Relaxed crystal structures

TiSeCl (P21/m), relaxed in r2SCAN+rVV10:
{"group": "P2_1/m", "cell": {"a": 5.201, "b": 3.517, "c": 7.18, "beta": 91.06}, "sites": [["Ti", "2e", 0.214, 0.25, 0.1163], ["Se", "2e", 0.7356, 0.25, 0.1393], ["Cl", "2e", 0.7517, 0.25, 0.6473]]}

CrOCl (Pmmn), relaxed in r2SCAN+rVV10:
{"group": "Pmmn", "origin": 2, "cell": {"a": 3.183, "b": 3.85, "c": 7.703}, "sites": [["Cr", "2a", 0.25, 0.25, 0.109], ["O", "2b", 0.25, 0.75, 0.0539], ["Cl", "2b", 0.25, 0.75, 0.6717]]}

GdSCl (Pmmn), relaxed in r2SCAN+rVV10:
{"group": "Pmmn", "origin": 2, "cell": {"a": 4.079, "b": 5.366, "c": 7.398}, "sites": [["Gd", "2a", 0.25, 0.25, 0.1632], ["S", "2b", 0.25, 0.75, 0.091], ["Cl", "2b", 0.25, 0.75, 0.5979]]}

GdHCl (R-3m), relaxed in r2SCAN+rVV10:
{"group": "R-3m", "cell": {"a": 3.802, "c": 27.377}, "sites": [["Gd", "6c", 0, 0, 0.1157], ["H", "6c", 0, 0, 0.1972], ["Cl", "6c", 0, 0, 0.3869]]}

MnClF (R-3m), relaxed in r2SCAN+rVV10:
{"group": "R-3m", "cell": {"a": 3.669, "c": 26.097}, "sites": [["Mn", "6c", 0, 0, 0.1098], ["F", "6c", 0, 0, 0.1933], ["Cl", "6c", 0, 0, 0.3911]]}

MnClF (P3m1), relaxed in r2SCAN+rVV10:
{"group": "P3m1", "cell": {"a": 3.495, "c": 4.762}, "sites": [["Mn", "1a", 0, 0, 0], ["Cl", "1b", "1/3", "2/3", 0.3198], ["F", "1c", "2/3", "1/3", 0.8419]]}

MnClF (Pmmn), relaxed in r2SCAN+rVV10:
{"group": "Pmmn", "origin": 2, "cell": {"a": 3.61, "b": 3.83, "c": 8.056}, "sites": [["Mn", "2a", 0.25, 0.25, 0.1529], ["F", "2b", 0.25, 0.75, 0.0458], ["Cl", "2b", 0.25, 0.75, 0.6596]]}

MnClF (P4/mmm), relaxed in r2SCAN+rVV10:
{"group": "P4/mmm", "cell": {"a": 3.689, "c": 3.907}, "sites": [["Mn", "1a", 0, 0, 0], ["Cl", "1c", 0.5, 0.5, 0], ["F", "1b", 0, 0, 0.5]]}

MnBrCl (P3m1), relaxed in r2SCAN+rVV10:
{"group": "P3m1", "cell": {"a": 3.749, "c": 6.02}, "sites": [["Mn", "1a", 0, 0, 0], ["Cl", "1b", "1/3", "2/3", 0.2234], ["Br", "1c", "2/3", "1/3", 0.7417]]}

MnICl (P3m1), relaxed in r2SCAN+rVV10:
{"group": "P3m1", "cell": {"a": 3.919, "c": 6.275}, "sites": [["Mn", "1a", 0, 0, 0], ["Cl", "1b", "1/3", "2/3", 0.2022], ["I", "1c", "2/3", "1/3", 0.7217]]}

MnBrCl (C2/m), relaxed in r2SCAN+rVV10:
{"group": "C2/m", "cell": {"a": 13.568, "b": 3.757, "c": 6.467, "beta": 116.61}, "sites": [["Mn", "4i", 0.2502, 0, 0.253], ["Cl", "4i", 0.3615, 0, 0.6905], ["Br", "4i", 0.8779, 0, 0.202]]}
